Relaxed structures: Fd-3m CoAl2O4(110) on P42/mnm SnO2(100)

1 cell of CoAl2O4(110) on 3 of SnO2(100), with [1-10] along [01-1]; the film is strained by +2.0% and −2.7% in the plane and +0.6% along its normal. The learned potential PET-MAD placed the film on the substrate, for up to three pairs of terminations. DFT then relaxed up to 6 Å on each side of the interface, with the rest of the substrate held and the rest of the film rigid, and the same atoms of each slab alone.

The interface (28 Al, 14 Co, 104 O and 24 Sn atoms), relaxed in r2SCAN+rVV10:
170
Lattice="3.2048 4.7519 0 -6.4097 4.7519 0 0 0 53.76" pbc="T T F"
O -0.001 1.725 7.069
O -3.206 6.477 7.069
O -0.001 6.477 7.069
Sn -1.603 2.321 8.103
Sn -4.808 7.073 8.103
Sn -1.603 7.073 8.103
O -3.205 3.425 8.962
O 0 3.425 8.962
O -3.205 8.177 8.962
O -4.809 5.725 9.62
O -1.604 5.725 9.62
O 1.601 5.725 9.62
Sn -0.001 0.005 10.505
Sn -3.206 4.757 10.505
Sn -0.001 4.757 10.505
O -4.809 3.822 11.412
O -1.604 3.822 11.412
O 1.601 3.822 11.412
O 0 1.451 11.964
O -3.205 6.203 11.964
O 0 6.203 11.964
Sn -1.602 2.376 12.877
Sn 1.602 2.376 12.877
Sn -1.602 7.128 12.877
O -3.205 3.299 13.8
O 0 3.3 13.8
O -3.205 8.052 13.8
O -4.807 5.676 14.329
O -1.602 5.676 14.329
O 1.602 5.676 14.329
Sn 0 0 15.253
Sn -3.205 4.752 15.253
Sn 0 4.752 15.253
O -4.807 3.828 16.176
O -1.602 3.828 16.176
O 1.602 3.828 16.176
O 0 1.452 16.705
O -3.205 6.204 16.705
O 0 6.204 16.705
Sn -1.602 2.376 17.628
Sn 1.602 2.376 17.628
Sn -1.602 7.128 17.628
O -3.205 3.299 18.552
O 0 3.3 18.552
O -3.205 8.052 18.552
O -4.807 5.676 19.081
O -1.602 5.676 19.081
O 1.602 5.676 19.081
Sn 0 0 20.005
Sn -3.205 4.752 20.005
Sn 0 4.752 20.005
O -4.819 3.833 20.924
O -1.605 3.827 20.94
O 1.618 3.858 20.956
O 0.024 1.483 21.436
O -3.243 6.218 21.467
O 0.009 6.178 21.458
Sn -1.626 7.122 22.332
Sn -1.575 2.321 22.378
Sn 1.598 2.435 22.415
O -3.219 3.257 23.19
O -0.004 3.331 23.32
O -3.183 8.028 23.446
O -4.879 5.735 23.834
O -1.621 5.69 23.753
O 1.685 5.639 23.898
Sn -3.225 4.753 24.484
Sn 0.011 4.777 24.779
Sn -3.175 9.46 24.985
O -1.705 3.821 25.448
O -4.561 4.181 25.817
O 1.505 3.908 26.049
O -0.12 6.343 25.995
O -0.215 1.45 26.465
Al -1.804 2.446 26.562
Al 0.897 2.699 27.635
O -0.79 3.615 27.761
Co -4.069 4.564 27.754
Co -0.751 5.611 27.768
O -4 6.46 27.769
O -2.604 8.702 27.991
Al 2.496 5.132 28.053
O 1.036 6.286 28.106
O 1.629 3.818 28.974
O 0.027 1.672 29.105
Al -3.193 7.417 29.128
Al -1.496 2.768 29.304
O -3.078 3.863 29.345
O -1.643 6.332 29.344
Co 0.888 4.567 30.637
Al -2.379 5.12 30.646
O -3.801 6.368 30.649
Al -0.772 7.487 30.626
O -2.341 1.78 30.701
O -0.918 3.881 30.678
Co -5.568 5.619 30.675
O -2.396 8.425 30.661
O -3.091 3.872 31.908
O -1.642 6.357 31.908
Al -1.566 2.739 32.085
Al -3.168 7.49 32.084
O -0.04 1.603 32.26
O 1.716 3.872 32.26
O -2.2 1.635 33.519
Al 0.838 2.738 33.519
O -0.788 3.722 33.519
Co -3.943 4.551 33.519
Al 2.44 5.113 33.519
Co -0.791 5.677 33.519
O -3.944 6.506 33.519
O -2.534 8.594 33.519
O -0.04 1.605 34.778
O 1.716 3.872 34.778
Al -1.565 2.738 34.953
Al -3.168 7.49 34.955
O -3.091 3.872 35.13
O -1.642 6.355 35.13
O -2.341 1.754 36.389
O -0.931 3.842 36.389
Co 0.864 4.551 36.389
Al -2.367 5.113 36.389
Co -5.598 5.677 36.389
O -3.802 6.386 36.388
Al -0.765 7.49 36.389
O -2.39 8.474 36.389
O -3.091 3.872 37.648
O -1.642 6.357 37.648
Al -1.566 2.739 37.824
Al -3.168 7.49 37.823
O -0.04 1.603 38
O 1.716 3.872 38
O -2.2 1.635 39.258
Al 0.838 2.738 39.258
O -0.788 3.722 39.258
Co -3.943 4.551 39.258
Al 2.44 5.113 39.258
Co -0.791 5.677 39.258
O -3.944 6.506 39.258
O -2.534 8.594 39.259
O -0.04 1.605 40.517
O 1.716 3.872 40.517
Al -1.565 2.738 40.693
Al -3.168 7.49 40.694
O -3.091 3.872 40.869
O -1.642 6.355 40.869
O -0.908 3.872 42.097
Co 0.907 4.532 42.142
Al -2.403 5.125 42.134
Co -5.526 5.613 42.06
O -3.797 6.392 42.116
O 0.842 6.497 42.098
Al -0.775 7.512 42.132
O -2.395 8.447 42.13
Al -1.573 2.755 43.448
O -3.061 3.849 43.407
O -1.639 6.369 43.402
O -0.081 1.628 43.578
Al -3.108 7.489 43.717
O 1.702 3.881 43.864
Co -0.738 5.555 44.801
Al 0.873 2.541 44.854
O -0.678 3.683 44.909
Al 2.611 5.169 44.856
O 0.998 6.265 44.939
O -3.996 6.447 44.923
O -2.492 8.738 44.922
Co -3.892 4.527 45.377
O -0.103 1.661 46.196
Al -1.581 2.708 46.155
O -2.795 3.728 46.705

The strained slab of Fd-3m CoAl2O4(110) alone (28 Al, 14 Co and 56 O atoms), relaxed in r2SCAN+rVV10:
98
Lattice="3.2048 4.7519 0 -6.4097 4.7519 0 0 0 34.56" pbc="T T F"
O -2.775 3.746 6.974
O -0.103 1.641 7.462
Al -1.574 2.695 7.515
Co -3.846 4.511 8.357
O 0.986 6.261 8.736
O -3.979 6.441 8.742
Al 0.883 2.527 8.799
O -0.665 3.668 8.759
Al 2.621 5.152 8.801
Co -0.796 5.568 8.773
O -2.466 8.727 8.754
O 1.719 3.863 9.789
Al -3.096 7.48 9.956
O -0.073 1.616 10.074
Al -1.561 2.749 10.21
O -3.054 3.851 10.255
O -1.62 6.361 10.264
Co 0.914 4.534 11.504
Al -2.387 5.121 11.535
O -3.787 6.388 11.543
Al -0.764 7.504 11.536
O -2.385 8.43 11.534
O -2.353 1.753 11.569
O -0.902 3.863 11.571
Co -5.526 5.607 11.605
O -3.084 3.868 12.799
O -1.635 6.352 12.799
Al -1.559 2.734 12.976
Al -3.161 7.486 12.975
O -0.033 1.599 13.151
O 1.723 3.868 13.151
O -2.193 1.63 14.409
Al 0.845 2.733 14.41
O -0.781 3.718 14.41
Co -3.936 4.547 14.41
Al 2.447 5.109 14.41
Co -0.784 5.672 14.41
O -3.937 6.502 14.41
O -2.527 8.589 14.41
O -0.033 1.6 15.669
O 1.723 3.868 15.669
Al -1.558 2.734 15.844
Al -3.161 7.486 15.846
O -3.084 3.868 16.021
O -1.635 6.351 16.021
O -2.334 1.75 17.279
O -0.924 3.837 17.28
Co 0.871 4.547 17.28
Al -2.36 5.109 17.28
Co -5.591 5.672 17.279
O -3.796 6.382 17.279
Al -0.758 7.485 17.279
O -2.383 8.47 17.279
O -3.084 3.868 18.538
O -1.635 6.352 18.538
Al -1.559 2.734 18.715
Al -3.161 7.486 18.714
O -0.033 1.599 18.89
O 1.723 3.868 18.89
O -2.193 1.63 20.149
Al 0.845 2.733 20.149
O -0.781 3.718 20.149
Co -3.936 4.547 20.149
Al 2.447 5.109 20.149
Co -0.784 5.672 20.149
O -3.937 6.502 20.149
O -2.527 8.589 20.149
O -0.033 1.6 21.408
O 1.723 3.868 21.408
Al -1.558 2.734 21.584
Al -3.161 7.486 21.585
O -3.084 3.868 21.76
O -1.635 6.351 21.76
O -0.901 3.867 22.988
Co 0.914 4.528 23.033
Al -2.396 5.12 23.024
Co -5.519 5.609 22.951
O -3.79 6.388 23.007
O 0.849 6.492 22.988
Al -0.768 7.508 23.023
O -2.389 8.443 23.021
Al -1.567 2.751 24.339
O -3.054 3.845 24.298
O -1.633 6.365 24.293
O -0.074 1.624 24.469
Al -3.101 7.484 24.608
O 1.709 3.876 24.755
Al 0.88 2.537 25.745
Al 2.618 5.165 25.746
Co -0.732 5.55 25.692
O -0.671 3.679 25.8
O 1.004 6.26 25.83
O -3.989 6.442 25.814
O -2.485 8.733 25.812
Co -3.885 4.523 26.267
Al -1.574 2.704 27.046
O -0.096 1.656 27.087
O -2.789 3.723 27.596
